Relaxed crystal structures

Tl2CuBrF3 (Aea2), relaxed in r2SCAN:
{"group": "Aea2", "cell": {"a": 6.478, "b": 6.478, "c": 14.223}, "sites": [["Tl", "4a", 0, 0, 0], ["Tl", "4a", 0, 0, 0.2762], ["Cu", "4a", 0, 0, 0.5967], ["Br", "4a", 0, 0, 0.768], ["F", "4a", 0, 0, 0.463], ["F", "8b", 0.2065, 0.2065, 0.5989]]}

TlCuOF (Ima2), relaxed in r2SCAN:
{"group": "Ima2", "cell": {"a": 5.451, "b": 4.743, "c": 9.502}, "sites": [["Tl", "4b", 0.25, 0.8039, 0.973], ["Cu", "4b", 0.25, 0.2197, 0.2442], ["O", "4a", 0, 0, 0.3245], ["F", "4a", 0, 0, 0.6714]]}

TlCuMnTe2 (Cc), relaxed in r2SCAN:
{"group": "Cc", "cell": {"a": 11.084, "b": 8.845, "c": 8.39, "beta": 137.06}, "sites": [["Tl", "4a", 0.52, 0.2038, 0.04], ["Cu", "4a", 0.0854, 0.0162, 0.2427], ["Mn", "4a", -0.1042, 0.1333, -0.1892], ["Te", "4a", 0.7523, 0.0643, -0.0393], ["Te", "4a", 0.2586, 0.0787, 0.1524]]}

TlCuMnS2 (Cc), relaxed in r2SCAN:
{"group": "Cc", "cell": {"a": 9.942, "b": 8.582, "c": 7.494, "beta": 136.65}, "sites": [["Tl", "4a", 0.52, 0.1758, 0.04], ["Cu", "4a", 0.1144, 0.0046, 0.3104], ["Mn", "4a", 0.8839, 0.1432, 0.8384], ["S", "4a", 0.7763, 0.0346, 1.0093], ["S", "4a", 0.2417, 0.1026, 0.1796]]}

TlCuMnO2 (Ima2), relaxed in r2SCAN:
{"group": "Ima2", "cell": {"a": 5.919, "b": 7.869, "c": 6.642}, "sites": [["Tl", "4b", 0.25, 0.1699, 0], ["Cu", "4a", 0, 0, 0.345], ["Mn", "4b", 0.25, 0.6416, 0.1843], ["O", "4a", 0, 0, 0.7969], ["O", "4b", 0.25, 0.6415, 0.8631]]}

TlCuFeS2 (Cc), relaxed in r2SCAN:
{"group": "Cc", "cell": {"a": 10.324, "b": 7.26, "c": 7.641, "beta": 135.75}, "sites": [["Tl", "4a", 0.52, 0.1522, 0.04], ["Cu", "4a", 0.1504, 0.1119, 0.3158], ["Fe", "4a", 0.9133, 0.1106, 0.793], ["S", "4a", 0.8238, 0.1097, 0.0083], ["S", "4a", 0.2307, 0.1171, 0.0885]]}

TlCuMnS2 (Cc), relaxed in r2SCAN:
{"group": "Cc", "cell": {"a": 10.187, "b": 7.533, "c": 7.794, "beta": 136.95}, "sites": [["Tl", "4a", 0.52, 0.1674, 0.04], ["Cu", "4a", 0.1549, 0.1209, 0.3209], ["Mn", "4a", 0.9015, 0.1258, 0.7946], ["S", "4a", 0.8104, 0.0998, 0.0046], ["S", "4a", 0.2447, 0.093, 0.1092]]}

Tl3CuMn2S4 (Cm), relaxed in r2SCAN:
{"group": "Cm", "cell": {"a": 7.875, "b": 7.817, "c": 9.06, "beta": 116.26}, "sites": [["Tl", "2a", 0.435, 0, 0.37], ["Tl", "4b", 0.8341, 0.2538, 0.6738], ["Cu", "2a", 0.0213, 0, 0.0377], ["Mn", "4b", 0.2658, 0.2575, 0.037], ["S", "4b", 0.0996, 0.2464, 0.1997], ["S", "2a", 0.1719, 0, 0.861], ["S", "2a", 0.6844, 0, 0.8549]]}

TlCuFe2S4 (Cm), relaxed in r2SCAN:
{"group": "Cm", "cell": {"a": 7.521, "b": 7.515, "c": 7.315, "beta": 105.45}, "sites": [["Tl", "2a", 0.378, 0, 0.44], ["Cu", "2a", 0.0297, 0, -0.0133], ["Fe", "4b", 0.277, 0.2525, -0.0199], ["S", "4b", 0.0752, 0.2547, 0.1645], ["S", "2a", 0.2326, 0, 0.804], ["S", "2a", 0.7327, 0, 0.7999]]}

TlCuCoS2 (Cc), relaxed in r2SCAN:
{"group": "Cc", "cell": {"a": 9.737, "b": 8.565, "c": 7.216, "beta": 136.44}, "sites": [["Tl", "4a", 0.52, 0.1749, 0.04], ["Cu", "4a", 0.1445, -0.0046, 0.3494], ["Co", "4a", 0.8992, 0.1345, 0.8694], ["S", "4a", 0.791, 0.0257, 0.0317], ["S", "4a", 0.2427, 0.1304, 0.1977]]}

TlCuMnS2 (I-4m2), relaxed in r2SCAN:
{"group": "I-4m2", "cell": {"a": 3.934, "c": 13.306}, "sites": [["Tl", "2a", 0, 0, 0], ["Cu", "2c", 0, 0.5, 0.25], ["Mn", "2d", 0, 0.5, 0.75], ["S", "4e", 0, 0, 0.3519]]}

TlCuMnS2 (Cccm), relaxed in r2SCAN:
{"group": "Cccm", "cell": {"a": 13.273, "b": 5.519, "c": 5.61}, "sites": [["Tl", "4f", 0.25, 0.75, 0], ["Mn", "4a", 0, 0, 0.25], ["Cu", "4b", 0, 0.5, 0.25], ["S", "8l", 0.1013, 0.2496, 0]]}
